Relaxed point defects in GaKO2 (I-42d)

Each is one defect in a periodic cell, named by the atoms that it adds and removes. Nearby atoms may have rearranged, and its site needn't be the most stable one. Unless it was free, the lattice is the bulk crystal's, which may come from another functional.

O in place of one Ga atom (Ga15K16O33, charge -1), loosely relaxed in r2SCAN:
64
Lattice="5.6444 5.6444 -7.556 5.6444 -5.6444 -7.556 -5.6444 5.6444 -7.556" pbc="T T T"
O 6.888 3.471 -19.622
K 5.506 5.778 -19.062
O 3.583 4.094 -17.906
Ga 2.884 5.582 -17.052
K 5.852 2.963 -16.944
O 4.425 6.312 -16.31
O 1.571 4.976 -15.906
K 3.083 2.765 -15.285
Ga 0.057 5.745 -15.155
Ga 5.619 0.08 -15.116
O 6.313 1.618 -14.327
O 0.934 1.965 -14.258
O 0.747 7.251 -14.292
O 4.922 4.437 -14.064
O -0.706 4.573 -13.979
K 2.373 -0.024 -13.582
Ga -0.036 8.542 -13.275
K 8.23 0.008 -13.206
Ga 5.558 2.902 -13.23
Ga 0.019 3.028 -13.185
K 2.647 5.499 -13.22
O -1.542 2.149 -12.574
O -1.591 7.863 -12.562
O 4.031 2.137 -12.512
O 6.892 -2.075 -12.052
O 6.875 3.5 -12.1
O 1.207 3.639 -11.845
Ga 8.458 2.786 -11.423
K -0.087 5.891 -11.392
K 5.432 0.076 -11.326
Ga 2.74 2.734 -11.341
K 5.526 5.691 -11.318
Ga 2.798 8.397 -11.3
O -1.978 4.229 -10.689
O 7.813 1.284 -10.529
O 2.091 1.237 -10.447
O 3.569 4.053 -10.291
O 2.238 6.924 -10.292
O 3.534 -1.631 -10.189
K 0.029 2.908 -9.511
Ga -2.699 5.503 -9.524
Ga 2.877 -0.077 -9.421
K 5.862 2.958 -9.38
Ga 2.746 5.412 -9.386
K 5.813 -3.066 -9.11
O 4.409 0.727 -8.753
O -1.165 6.355 -8.844
O -3.757 4.648 -8.398
O 1.43 4.817 -8.276
O 1.609 -0.647 -8.206
O 4.103 6.048 -8.152
O 5.14 5.142 -7.779
K 2.886 2.651 -7.625
K 3.013 -2.848 -7.487
Ga 0.051 0.108 -7.543
K -2.581 2.639 -7.486
O 0.651 1.618 -6.661
O 4.67 4.356 -6.55
O -0.768 4.471 -6.422
K 2.674 -0.045 -5.55
Ga -0.072 2.954 -5.615
O -1.564 2.1 -4.884
Ga 2.763 2.779 -3.79
O 2.147 1.262 -2.945

O in place of one Ga atom (Ga15K16O33, charge -3), loosely relaxed in r2SCAN:
64
Lattice="5.6444 5.6444 -7.556 5.6444 -5.6444 -7.556 -5.6444 5.6444 -7.556" pbc="T T T"
K 5.622 5.644 -19.139
O 3.512 4.377 -18.066
O 1.997 7.25 -17.731
K 5.8 2.848 -17.32
Ga 2.773 5.733 -17.049
O 1.38 4.912 -16.149
O 4.234 6.319 -16.076
K 3.205 2.97 -15.68
Ga 0.014 5.586 -15.103
Ga 5.643 5.602 -15.115
K 8.453 2.77 -15
K 2.759 8.342 -14.974
O 1.482 2.244 -14.212
O 4.881 4.221 -14.161
O 6.324 1.378 -14.111
O 0.776 6.827 -13.981
O 0.348 1.285 -13.942
K 8.796 -0.036 -13.753
K 2.551 -0.032 -13.694
Ga 5.516 2.777 -13.187
Ga 0.005 8.351 -13.202
Ga -0.116 2.877 -13.063
K 2.787 5.384 -13.031
O 4.081 1.977 -12.345
O -1.657 2.078 -12.31
O 1.459 9.155 -12.285
O 6.846 3.585 -12.207
O -1.317 7.705 -12.043
O 1.08 3.415 -11.777
Ga 8.467 -2.744 -11.414
K -0.014 5.652 -11.376
Ga 2.891 8.379 -11.389
K 5.639 -0.034 -11.296
Ga 2.705 2.659 -11.317
Ga 8.311 2.888 -11.324
O -2.086 4.39 -10.756
O 2.06 6.884 -10.71
O 3.47 4.116 -10.47
O 3.592 -1.619 -10.26
O 2.056 1.233 -10.325
K -0.161 2.838 -9.476
Ga 2.74 5.589 -9.545
Ga -2.722 5.669 -9.55
Ga 2.849 -0.15 -9.415
K 5.59 3.15 -9.085
K 5.748 -3.156 -8.873
O -1.188 6.407 -8.765
O 1.348 4.846 -8.557
O 3.985 6.418 -8.618
O 4.259 0.657 -8.521
O -3.882 4.823 -8.528
O 1.429 -0.835 -8.428
K 2.76 2.747 -7.766
Ga 0.005 5.643 -7.592
O 0.743 1.411 -6.706
O 4.818 3.832 -6.706
O -0.77 4.225 -6.678
O 4.857 -1.394 -6.543
Ga 0.028 2.829 -5.753
K 2.774 0.032 -5.564
O 1.493 3.595 -4.931
O -1.359 2.042 -4.83
K -0.041 0.058 -3.374
O 2.118 1.528 -2.838

O in place of one Ga atom (Ga15K16O33, charge -5), loosely relaxed in r2SCAN:
64
Lattice="5.6444 5.6444 -7.556 5.6444 -5.6444 -7.556 -5.6444 5.6444 -7.556" pbc="T T T"
O 3.479 4.437 -18.11
O 2.053 7.368 -17.612
K 5.73 2.766 -17.341
Ga 2.734 5.763 -17.052
O 9.508 0.948 -16.367
O 1.289 4.871 -16.312
O 4.344 0.819 -16.133
O 4.136 6.226 -15.935
K 3.145 3.068 -15.63
Ga 5.654 0.048 -15.083
Ga 0.024 5.442 -15.085
Ga 5.674 5.534 -15.148
K 2.549 8.521 -15.043
O 5.007 4.12 -14.202
O 6.375 1.351 -14.007
O -0.608 4.086 -14.024
O 0.794 6.744 -14.023
K 9.102 -0.081 -13.894
O 0.181 0.964 -13.663
K 2.555 0.172 -13.617
O 2.13 2.958 -13.388
Ga -0.017 8.308 -13.332
K 2.929 5.468 -13.19
Ga 5.585 2.771 -13.071
Ga 0.131 2.635 -12.989
O 1.438 9.183 -12.482
O -1.787 2.094 -12.377
O 6.896 3.722 -12.169
O 4.365 2.002 -11.97
O -1.27 7.75 -12.047
Ga 2.583 2.727 -11.55
K 0.01 5.479 -11.636
Ga 8.486 -2.702 -11.458
Ga 2.834 8.397 -11.516
K 5.735 -0.142 -11.313
K 0.011 0.125 -11.275
O 0.703 3.112 -11.286
O 1.922 6.936 -10.87
O 3.328 4.259 -10.666
O -2.08 4.453 -10.648
O 3.597 -1.601 -10.455
O 2.244 1.222 -10.393
O -3.499 7.25 -10.41
Ga 2.628 5.672 -9.684
Ga 2.882 -0.202 -9.504
K 5.471 3.064 -9.458
Ga -2.754 5.741 -9.529
K -0.413 2.907 -9.156
O 1.379 -0.881 -8.592
O -4.088 5.039 -8.601
O 1.303 4.956 -8.587
K 6.021 -3.635 -8.403
O 4.143 0.456 -8.33
K 2.63 2.706 -8.118
K 2.856 -2.828 -7.315
O 4.73 3.487 -7.043
O 0.756 1.374 -6.762
O -0.776 4.211 -6.7
Ga 0.03 2.8 -5.801
K 2.882 0.069 -5.653
O 1.521 3.553 -5.027
O -1.38 2.036 -4.912
Ga 2.711 -2.692 -3.765
K -0.077 0.17 -3.385

O in place of one Ga atom (Ga15K16O33, charge +2, atomic moments summing to 0.8 μB), loosely relaxed in r2SCAN:
64
Lattice="5.6444 5.6444 -7.556 5.6444 -5.6444 -7.556 -5.6444 5.6444 -7.556" pbc="T T T"
O 6.893 3.499 -19.626
K 5.459 5.697 -18.817
O 3.533 3.977 -17.791
Ga 2.82 5.509 -17.012
K 5.871 2.938 -16.913
O 4.342 6.283 -16.292
O 1.518 4.915 -15.839
K 3.132 2.828 -15.198
Ga 5.63 0.106 -15.085
O 0.739 7.314 -14.409
O 6.352 1.637 -14.339
O 0.825 1.93 -14.303
O 4.968 4.463 -13.998
O -0.714 4.608 -13.885
K 2.549 -0.023 -13.311
K 2.672 5.581 -13.273
K 8.198 -0.047 -13.156
Ga 5.633 2.919 -13.222
Ga 0.038 8.476 -13.236
Ga -0.053 3.096 -13.09
O -1.613 7.996 -12.692
O -1.491 2.131 -12.482
O 4.084 2.151 -12.536
O 6.957 3.503 -12.081
O 6.866 -2.124 -12.015
O 1.3 3.608 -11.965
K 5.403 0.056 -11.354
K 5.481 5.674 -11.408
K -0.165 5.839 -11.357
Ga 2.813 2.706 -11.345
Ga 8.435 2.682 -11.345
Ga 2.811 8.386 -11.327
O 7.765 1.136 -10.589
O 2.127 1.188 -10.552
O 2.231 6.883 -10.367
O 3.506 -1.664 -10.185
O -2.126 3.951 -10.199
O 3.565 4.008 -10.225
K 5.835 2.833 -9.468
Ga 2.661 5.382 -9.474
Ga -2.687 5.581 -9.541
K 5.849 -2.837 -9.431
Ga 2.846 -0.102 -9.443
K 0.142 2.819 -9.428
O -1.219 6.366 -8.783
O 4.371 0.679 -8.741
O -3.951 4.798 -8.406
O 1.55 -0.633 -8.256
O 4.358 6.115 -8.342
O 1.477 4.868 -8.232
K 2.885 2.632 -7.655
Ga 0.006 0.115 -7.553
Ga 5.664 0.097 -7.587
K -2.543 2.699 -7.575
K 2.988 -2.805 -7.518
O 5.266 5.531 -7.505
O 0.618 1.67 -6.76
O 4.749 4.464 -6.784
O -0.763 4.495 -6.42
K 2.588 0 -5.673
Ga -0.067 2.955 -5.644
O -1.572 2.12 -4.928
Ga 2.777 2.769 -3.823
O 2.203 1.153 -3.111

O in place of one Ga atom (Ga15K16O33, charge -2, atomic moments summing to 0.9 μB), loosely relaxed in r2SCAN:
64
Lattice="5.6444 5.6444 -7.556 5.6444 -5.6444 -7.556 -5.6444 5.6444 -7.556" pbc="T T T"
Ga 2.903 2.928 -18.898
K 5.785 5.488 -18.948
O 3.507 4.463 -18.027
O 2.093 7.355 -17.693
K 5.542 2.723 -17.032
Ga 2.737 5.772 -16.987
O 1.203 4.966 -16.315
O 9.489 0.911 -15.986
O 4.191 0.767 -15.849
O 4.038 6.287 -15.773
K 2.774 3.033 -15.269
K 8.226 2.938 -15.086
Ga 5.597 5.526 -15.108
O 1.074 1.152 -15.032
K 2.575 8.469 -15.031
O 5 3.978 -14.297
O 6.414 1.16 -13.975
O 0.707 6.671 -13.917
O 0.407 1.016 -13.792
K 9.027 0.015 -13.606
K 2.848 0.034 -13.456
Ga -0.047 2.747 -13.17
Ga 5.689 2.68 -13.18
Ga -0.012 8.27 -13.2
K 3.044 5.676 -13.107
O 1.584 3.407 -12.632
O 1.547 9.141 -12.571
O 7.142 3.546 -12.418
O 4.332 2.038 -12.112
O -1.296 2.134 -11.97
O -1.181 7.712 -11.843
Ga 2.839 -2.75 -11.405
K 5.845 -0.083 -11.38
Ga 2.839 2.851 -11.383
K 0.202 5.478 -11.439
Ga -2.821 2.963 -11.277
O 3.415 4.41 -10.596
O -2.045 4.509 -10.619
O 1.976 7.155 -10.577
O 3.497 -1.247 -10.529
O 2.054 1.588 -10.29
O -3.502 7.289 -10.254
Ga 2.763 0.071 -9.481
Ga 2.696 5.783 -9.514
K -0.256 2.738 -9.386
Ga -2.763 5.776 -9.44
K 5.454 -2.978 -9.334
K 5.392 3.003 -9.171
O 1.221 -0.685 -8.765
O 1.171 4.932 -8.823
O -4.129 4.84 -8.719
O 4.042 0.644 -8.287
K 2.534 2.866 -7.695
Ga 5.569 -0.116 -7.557
Ga 0.004 5.55 -7.548
O 4.718 3.625 -6.767
O -0.685 4.006 -6.754
O 4.876 -1.643 -6.725
O 0.703 1.189 -6.502
Ga 0.072 2.72 -5.656
K 2.976 0.136 -5.567
O 1.617 3.493 -4.986
O -1.231 2.135 -4.504
K 0.118 -0.031 -3.445

O in place of one Ga atom (Ga15K16O33, charge -4, atomic moments summing to 0.8 μB), loosely relaxed in r2SCAN:
64
Lattice="5.6444 5.6444 -7.556 5.6444 -5.6444 -7.556 -5.6444 5.6444 -7.556" pbc="T T T"
O 3.482 4.417 -18.074
O 2.043 7.309 -17.676
K 5.739 2.805 -17.313
Ga 2.741 5.744 -17.021
O 1.306 4.875 -16.234
O 4.134 6.255 -15.922
K 3.138 2.981 -15.661
Ga 0.003 5.517 -15.085
Ga 5.646 5.535 -15.113
K 8.463 2.807 -14.983
K 2.599 8.463 -15.042
O 4.942 4.105 -14.203
O 6.366 1.339 -14.068
O -0.684 4.16 -14.044
O 0.773 6.78 -13.99
K 8.95 -0.078 -13.867
K 2.662 0.078 -13.656
O 0.38 1.18 -13.747
O 2.05 2.734 -13.459
Ga -0.008 8.351 -13.301
K 2.849 5.413 -13.16
Ga 5.56 2.734 -13.112
Ga 0.014 2.804 -12.942
O -1.708 2.054 -12.385
O 1.451 9.203 -12.429
O 6.914 3.646 -12.241
O -1.283 7.788 -12.05
O 4.317 1.954 -12.034
Ga 2.58 2.69 -11.552
K -0.043 5.631 -11.478
Ga 2.846 8.405 -11.472
Ga 8.47 -2.705 -11.445
K 0.007 0.055 -11.397
Ga 8.35 2.895 -11.357
O 0.766 3.311 -11.351
K 5.715 -0.133 -11.256
O 1.97 6.95 -10.779
O 3.367 4.225 -10.711
O -2.102 4.399 -10.694
O 3.583 -1.61 -10.36
O 2.137 1.244 -10.389
O -3.503 7.216 -10.418
Ga 2.689 5.621 -9.672
Ga 2.851 -0.157 -9.493
Ga -2.754 5.693 -9.547
K 5.488 3.091 -9.383
K -0.329 2.856 -9.214
O -1.254 6.409 -8.666
O 3.936 6.471 -8.739
K 5.928 -3.426 -8.567
O 1.376 -0.844 -8.553
O 1.354 4.904 -8.586
O -4.045 4.994 -8.567
O 4.181 0.549 -8.414
K 2.667 2.705 -7.996
Ga 0.029 5.65 -7.575
O 4.772 3.636 -6.959
O 0.749 1.349 -6.703
O -0.761 4.179 -6.736
Ga 0.025 2.795 -5.784
K 2.855 0.062 -5.611
O 1.508 3.574 -5.005
O -1.385 2.043 -4.88
K -0.052 0.114 -3.421

Ga in place of one O atom (Ga17K16O31, charge +1), loosely relaxed in r2SCAN:
64
Lattice="5.6444 5.6444 -7.556 5.6444 -5.6444 -7.556 -5.6444 5.6444 -7.556" pbc="T T T"
O 6.96 3.522 -19.807
Ga 8.415 2.853 -18.878
Ga 2.813 2.746 -18.777
K 5.558 5.6 -18.694
O 3.514 4.106 -17.767
Ga 2.769 5.614 -17.013
K 5.648 2.807 -16.864
O 1.315 4.943 -16.083
O 4.182 6.4 -16.116
O 9.971 0.721 -15.734
K 2.824 2.781 -15.298
Ga 5.606 5.671 -15.189
Ga 5.621 -0.025 -15.061
Ga 0.126 10.658 -15.095
O 4.925 4.187 -14.33
Ga -0.164 1.419 -14.189
O 6.334 1.411 -14.165
O 0.873 7.052 -14.164
K 8.415 -0.207 -13.287
Ga 5.618 2.85 -13.273
K 2.907 5.647 -13.327
Ga 0.094 3.447 -13.232
Ga -0.037 8.299 -13.183
K 2.826 0.041 -13.032
O -1.327 2.099 -12.608
O 4.184 2.259 -12.27
O 7.064 3.527 -12.349
O -1.383 7.69 -12.1
O 1.403 3.867 -12.047
K 5.65 0.017 -11.476
Ga 8.518 2.744 -11.52
K 5.617 5.597 -11.314
Ga 2.826 2.989 -11.249
K 0.065 5.82 -11.036
O 7.87 1.243 -10.679
O 3.515 -1.282 -10.57
O -2.028 4.157 -10.586
O 2.052 1.507 -10.466
O 3.606 4.313 -10.205
O 2.227 7.225 -10.099
K 5.561 -2.769 -9.651
K 5.7 2.647 -9.75
Ga 2.812 0.076 -9.557
K -0.026 2.872 -9.453
Ga -2.81 5.476 -9.535
Ga 2.877 5.724 -9.259
O 4.263 0.775 -8.681
O -4.23 4.585 -8.744
O 1.381 -0.618 -8.62
O -1.454 6.208 -8.513
O 1.428 4.942 -8.422
K 2.65 2.666 -7.758
Ga 5.606 0.165 -7.595
K 2.764 -2.616 -7.494
K -2.737 2.811 -7.446
O 4.746 3.695 -6.878
O 0.602 1.414 -6.616
O -0.719 4.28 -6.451
O 4.733 -0.868 -6.344
Ga -0.038 2.796 -5.592
K 2.64 0.158 -5.461
O -1.462 2.067 -4.664
O 1.383 3.439 -4.605
O 2.055 1.315 -2.754

Ga in place of one O atom (Ga17K16O31, charge +3), relaxed in r2SCAN:
64
Lattice="5.6444 5.6444 -7.556 5.6444 -5.6444 -7.556 -5.6444 5.6444 -7.556" pbc="T T T"
O 6.937 3.516 -19.767
K 5.622 5.57 -18.585
O 3.501 4.022 -17.813
Ga 2.779 5.542 -17.05
K 5.603 2.839 -16.7
O 1.294 4.939 -16.143
O 4.128 6.379 -16.115
O 10.052 0.885 -15.767
K 2.795 2.732 -15.384
Ga 5.544 5.664 -15.159
Ga 0 5.593 -15.012
K 2.774 8.491 -14.998
O 4.84 4.209 -14.255
O 6.138 1.408 -14.161
Ga -0.091 1.475 -14.178
O 0.759 7.028 -14.15
O -0.56 4.172 -13.956
K 8.417 -0.183 -13.28
K 2.793 5.605 -13.325
Ga -0.006 8.485 -13.327
Ga 5.561 2.871 -13.229
K 2.784 0.095 -12.975
O -1.234 1.945 -12.547
O 7.151 3.487 -12.49
O -1.533 7.862 -12.534
Ga -0.259 3.556 -12.281
O 6.958 -2.156 -12.22
O 4.228 2.398 -12.034
K 5.662 5.59 -11.657
K 5.608 -0.01 -11.646
Ga 8.467 2.628 -11.582
O 1.389 3.953 -11.619
Ga 2.778 -2.715 -11.296
K 0.108 6.275 -11.158
Ga 2.907 3.068 -10.953
O -1.748 4.091 -10.965
O 7.859 1.161 -10.738
O 3.493 -1.184 -10.549
O 2.143 1.627 -10.145
O 2.226 7.323 -10.032
K 5.609 -2.745 -9.771
O 3.901 4.394 -9.819
Ga -2.74 5.412 -9.816
K 5.736 2.195 -9.601
Ga 2.793 0.064 -9.391
Ga 2.828 5.847 -9.194
K 0.01 2.878 -9.116
O -4.251 4.523 -9.148
O -1.412 6.078 -8.743
O 1.31 -0.665 -8.574
Ga 5.392 4.926 -8.477
O 1.509 4.986 -8.293
O 4.111 0.576 -8.232
K 2.739 -2.643 -7.502
Ga -0.08 5.595 -7.548
K 2.788 2.75 -7.445
O 5.06 4.219 -6.855
O 0.584 1.405 -6.609
O -0.809 4.247 -6.54
K 2.795 0.063 -5.784
Ga -0.1 2.799 -5.628
O -1.513 2.088 -4.665
Ga 2.791 2.758 -3.837
O 2.132 1.212 -3.057

Ga in place of one O atom (Ga17K16O31, charge -3), loosely relaxed in r2SCAN:
64
Lattice="5.6444 5.6444 -7.556 5.6444 -5.6444 -7.556 -5.6444 5.6444 -7.556" pbc="T T T"
O 7.024 3.513 -19.791
O 3.493 4.401 -18.071
O 2.081 7.213 -17.79
K 5.784 2.891 -17.356
Ga 2.812 5.751 -16.985
O 1.377 4.948 -16.108
O 4.229 6.323 -15.963
K 3.367 3.145 -15.618
Ga 0.012 5.631 -15.029
Ga 5.64 5.608 -15.001
Ga 1.556 1.416 -14.177
O 6.288 1.419 -14.175
O 0.818 7.059 -14.178
O 4.907 4.314 -13.904
O -0.808 4.519 -13.844
K 8.544 0.007 -13.473
Ga 0.014 8.479 -13.316
Ga 0.035 2.942 -13.178
Ga 5.613 2.777 -13.105
K 2.681 5.499 -13.042
K 3.348 -0.315 -12.72
O 7.023 -1.968 -12.408
O -1.504 2.177 -12.264
O 7.095 3.558 -12.339
O -1.396 7.875 -12.284
O 4.425 1.999 -11.945
O 1.1 3.656 -11.766
K 0.018 0.128 -11.461
Ga 2.65 2.629 -11.509
Ga 8.424 -2.703 -11.428
Ga 2.815 8.351 -11.361
Ga -2.834 2.948 -11.256
K 5.584 5.586 -11.311
K -0.223 5.728 -11.282
K 5.775 -0.072 -10.987
O 2.08 6.887 -10.563
O 3.46 4.114 -10.508
O 3.49 -1.59 -10.269
O -2.181 4.34 -10.258
O 2.078 1.315 -10.24
K 5.43 2.735 -9.5
K -0.05 2.876 -9.464
Ga 2.807 5.517 -9.526
Ga 2.776 -0.127 -9.359
K 5.668 -2.955 -9.339
Ga -2.996 5.836 -9.277
O -4.546 4.81 -9.012
O -1.223 6.472 -8.843
O 4.245 0.586 -8.506
O 4.139 6.292 -8.526
O 1.377 -0.855 -8.371
O 1.448 4.915 -8.437
K 2.751 2.717 -7.799
K -2.955 2.966 -7.746
Ga -0.036 5.7 -7.679
Ga 5.678 5.529 -7.604
K 2.908 -2.825 -7.312
O 4.832 3.956 -6.932
O -0.743 4.169 -6.87
O 0.77 1.421 -6.627
Ga -0.002 2.867 -5.786
K 2.741 0.11 -5.446
O -1.41 2.14 -4.827
O 2.079 1.493 -3.003

Ga in place of one O atom (Ga17K16O31, charge +2, atomic moments summing to 0.7 μB), relaxed in r2SCAN:
64
Lattice="5.6444 5.6444 -7.556 5.6444 -5.6444 -7.556 -5.6444 5.6444 -7.556" pbc="T T T"
O 6.944 3.501 -19.765
K 5.621 5.584 -18.623
O 3.515 4.034 -17.822
Ga 2.786 5.554 -17.067
K 5.602 2.845 -16.706
O 1.303 4.948 -16.161
O 4.137 6.383 -16.121
O 10.002 0.902 -15.715
K 2.78 2.734 -15.375
Ga 5.55 5.664 -15.162
Ga -0.006 5.585 -15.033
K 2.776 8.481 -14.989
O 4.842 4.206 -14.265
O 6.155 1.406 -14.158
Ga -0.088 1.488 -14.18
O 0.744 7.018 -14.15
O -0.573 4.127 -14.041
K 8.405 -0.172 -13.29
K 2.8 5.614 -13.332
Ga -0.018 8.473 -13.311
Ga 5.561 2.866 -13.227
K 2.772 0.098 -12.991
O -1.278 1.931 -12.591
O 7.142 3.499 -12.491
O -1.533 7.83 -12.505
Ga -0.252 3.545 -12.329
O 6.962 -2.159 -12.214
O 4.24 2.359 -12.041
O 1.418 3.974 -11.667
K 5.61 -0.014 -11.639
Ga 8.472 2.646 -11.579
K 5.671 5.58 -11.617
Ga 2.781 -2.726 -11.286
K 0.113 6.249 -11.131
Ga 2.913 3.082 -10.974
O -1.744 4.109 -10.975
O 7.852 1.164 -10.749
O 3.5 -1.19 -10.55
O 2.138 1.619 -10.18
O 2.222 7.324 -10.022
O 3.913 4.386 -9.804
Ga -2.739 5.404 -9.791
K 5.597 -2.759 -9.74
K 5.74 2.223 -9.614
Ga 2.794 0.073 -9.407
K 0.013 2.888 -9.154
Ga 2.833 5.833 -9.196
O -4.229 4.507 -9.098
O -1.405 6.121 -8.728
O 1.313 -0.661 -8.584
Ga 5.402 4.947 -8.417
O 4.112 0.596 -8.253
O 1.498 4.977 -8.297
K 2.723 -2.653 -7.493
K 2.793 2.757 -7.452
Ga -0.081 5.601 -7.549
O 5.03 4.23 -6.788
O 0.591 1.403 -6.607
O -0.807 4.248 -6.533
K 2.806 0.052 -5.78
Ga -0.094 2.799 -5.625
O -1.503 2.084 -4.658
Ga 2.79 2.751 -3.82
O 2.121 1.23 -3.009

Ga in place of one O atom (Ga17K16O31, charge -2, atomic moments summing to 0.6 μB), loosely relaxed in r2SCAN:
64
Lattice="5.6444 5.6444 -7.556 5.6444 -5.6444 -7.556 -5.6444 5.6444 -7.556" pbc="T T T"
O 7.018 3.529 -19.795
O 3.493 4.384 -18.067
O 2.072 7.194 -17.795
K 5.772 2.877 -17.336
Ga 2.804 5.734 -16.988
O 1.372 4.934 -16.103
O 4.223 6.319 -15.98
K 3.351 3.118 -15.63
Ga 0.012 5.634 -15.033
Ga 5.629 5.612 -15.012
Ga 1.518 1.41 -14.17
O 6.249 1.418 -14.177
O 0.809 7.06 -14.18
O 4.889 4.312 -13.928
O -0.776 4.493 -13.851
K 8.52 -0.001 -13.472
Ga 0.013 8.478 -13.312
Ga 5.591 2.788 -13.118
Ga 0.028 2.93 -13.142
K 2.693 5.524 -13.057
K 3.331 -0.288 -12.708
O 7.015 -1.986 -12.391
O -1.502 2.135 -12.275
O 7.078 3.546 -12.338
O -1.406 7.863 -12.301
O 4.377 2.04 -11.956
O 1.16 3.625 -11.763
K 0.003 0.107 -11.452
Ga 8.427 -2.711 -11.432
Ga 2.721 2.722 -11.36
Ga 2.806 8.371 -11.356
Ga -2.844 2.896 -11.293
K 5.587 5.605 -11.326
K -0.178 5.721 -11.314
K 5.763 -0.057 -11.006
O 2.072 6.905 -10.561
O 3.51 4.161 -10.419
O 3.49 -1.572 -10.272
O 2.091 1.312 -10.274
O -2.131 4.291 -10.345
K 5.476 2.741 -9.468
K -0.047 2.855 -9.452
Ga 2.795 5.569 -9.491
Ga 2.779 -0.117 -9.355
Ga -2.925 5.742 -9.424
K 5.655 -2.933 -9.346
O -4.487 4.841 -9.018
O -1.27 6.43 -8.835
O 4.235 0.6 -8.49
O 4.14 6.334 -8.516
O 1.37 -0.836 -8.388
O 1.43 4.925 -8.44
K 2.757 2.737 -7.752
K -2.943 2.944 -7.734
Ga -0.059 5.685 -7.667
Ga 5.668 5.542 -7.643
K 2.885 -2.817 -7.313
O 4.864 3.985 -6.925
O -0.76 4.169 -6.844
O 0.756 1.419 -6.625
Ga -0.013 2.86 -5.774
K 2.748 0.09 -5.489
O -1.418 2.146 -4.808
O 2.092 1.496 -2.971

Ga in place of one K atom (Ga17K15O32, charge +2), loosely relaxed in r2SCAN:
64
Lattice="5.6444 5.6444 -7.556 5.6444 -5.6444 -7.556 -5.6444 5.6444 -7.556" pbc="T T T"
Ga 3.016 2.989 -18.922
O 3.783 4.674 -18.18
K 5.572 2.577 -17.088
Ga 2.648 5.722 -17.038
O 4.256 6.47 -16.286
O 1.291 4.861 -16.172
O 9.841 0.727 -16.024
O 4.149 0.689 -15.811
K 8.366 2.895 -15.247
Ga 5.545 5.655 -15.109
K 2.741 2.822 -14.976
Ga 5.623 0.022 -14.929
O 0.58 6.899 -14.278
O 0.648 1.302 -14.109
O 4.949 4.244 -14.138
O 6.388 1.415 -14.021
O -0.808 4.044 -14.026
K 8.654 0.093 -13.294
Ga 0.098 8.418 -13.294
K 2.768 0.02 -13.157
K 2.813 5.74 -13.156
Ga 0.033 2.665 -13.08
Ga 5.694 2.839 -13.119
O 1.702 8.987 -12.625
O 1.506 3.546 -12.421
O 7.261 3.544 -12.385
O 4.288 2.131 -12.114
O -1.175 7.825 -12.108
O -1.039 1.855 -11.629
K 0.065 5.578 -11.49
K 5.644 -0.089 -11.439
Ga 2.752 2.792 -11.329
Ga -2.769 2.858 -11.215
K 5.679 5.476 -11.137
O 1.722 1.285 -10.61
O 2.123 6.972 -10.49
O 3.454 -1.465 -10.387
Ga -0.336 0.426 -10.389
O -2.042 4.344 -10.419
O 7.613 1.531 -10.334
O -3.318 7.323 -10.266
O 3.387 4.065 -10.175
Ga 2.615 -0.058 -9.604
K 5.629 -2.938 -9.508
Ga 2.788 5.64 -9.392
Ga -2.781 5.75 -9.426
K 5.493 2.669 -9.251
K 0.015 3.147 -9.204
O 0.828 -0.592 -9.118
O -4.31 4.989 -8.722
O 3.867 0.473 -8.355
O 1.409 5.051 -8.344
Ga 5.462 -0.194 -7.552
K -2.893 2.954 -7.591
Ga 5.636 5.591 -7.605
K 2.807 2.876 -7.514
O 4.985 4.093 -6.762
O 0.728 1.398 -6.733
O -0.706 4.181 -6.497
Ga 0.109 2.78 -5.62
K 2.873 0.143 -5.53
O 1.626 3.557 -4.854
O -1.153 2.018 -4.524
Ga -2.731 2.731 -3.845

Ga in place of one K atom (Ga17K15O32, charge +1, atomic moments summing to 0.8 μB), loosely relaxed in r2SCAN:
64
Lattice="5.6444 5.6444 -7.556 5.6444 -5.6444 -7.556 -5.6444 5.6444 -7.556" pbc="T T T"
Ga 2.951 2.914 -18.955
O 3.572 4.516 -18.111
Ga 5.231 5.762 -18.082
K 5.544 2.578 -17.043
Ga 2.595 5.715 -17.014
O 4.261 6.329 -16.328
O 1.237 4.854 -16.166
O 4.037 0.7 -15.796
O 9.697 0.731 -15.821
Ga 5.576 5.607 -15.142
Ga 5.564 -0.016 -15.038
K 2.718 2.87 -14.986
O 0.671 6.888 -14.189
O 0.67 1.304 -14.15
O 6.365 1.362 -14.12
O 4.948 4.218 -14.143
O -0.758 4.045 -13.983
K 8.648 0.1 -13.261
Ga 5.73 2.805 -13.179
Ga 0.11 8.41 -13.247
K 2.764 0.109 -13.05
Ga 0.058 2.643 -13.061
K 2.878 5.756 -13.057
O 1.721 9.047 -12.638
O 7.316 3.503 -12.496
O 1.576 3.495 -12.424
O 4.41 2.167 -12.064
O -1.156 7.797 -12.052
O -1.135 1.931 -11.736
K 5.699 -0.112 -11.473
K 0.105 5.529 -11.388
Ga -2.766 2.857 -11.255
Ga 2.889 2.891 -11.292
K 5.767 5.487 -11.291
O 3.532 -1.352 -10.411
O -2.099 4.345 -10.393
O 2.132 7.117 -10.439
O -3.443 7.239 -10.358
O 2.074 1.528 -10.334
O 7.609 1.552 -10.313
O 3.529 4.316 -10.32
Ga 2.707 0.011 -9.513
K 5.566 -2.985 -9.418
Ga -2.87 5.736 -9.427
Ga 2.765 5.725 -9.401
K 5.456 2.665 -9.266
K -0.029 2.956 -9.31
O 0.981 -0.646 -9.019
O -4.425 4.986 -8.766
O 1.242 5.038 -8.62
O 3.921 0.489 -8.203
K 2.713 -2.666 -7.629
K 2.727 2.912 -7.616
K -2.924 2.97 -7.619
Ga 5.582 5.572 -7.57
Ga 5.509 -0.183 -7.469
O 4.959 4.037 -6.759
O 0.696 1.354 -6.706
O -0.725 4.155 -6.565
Ga 0.087 2.773 -5.655
K 2.915 0.147 -5.549
O 1.645 3.521 -4.976
O -1.146 2.08 -4.486
Ga -2.717 2.841 -3.828
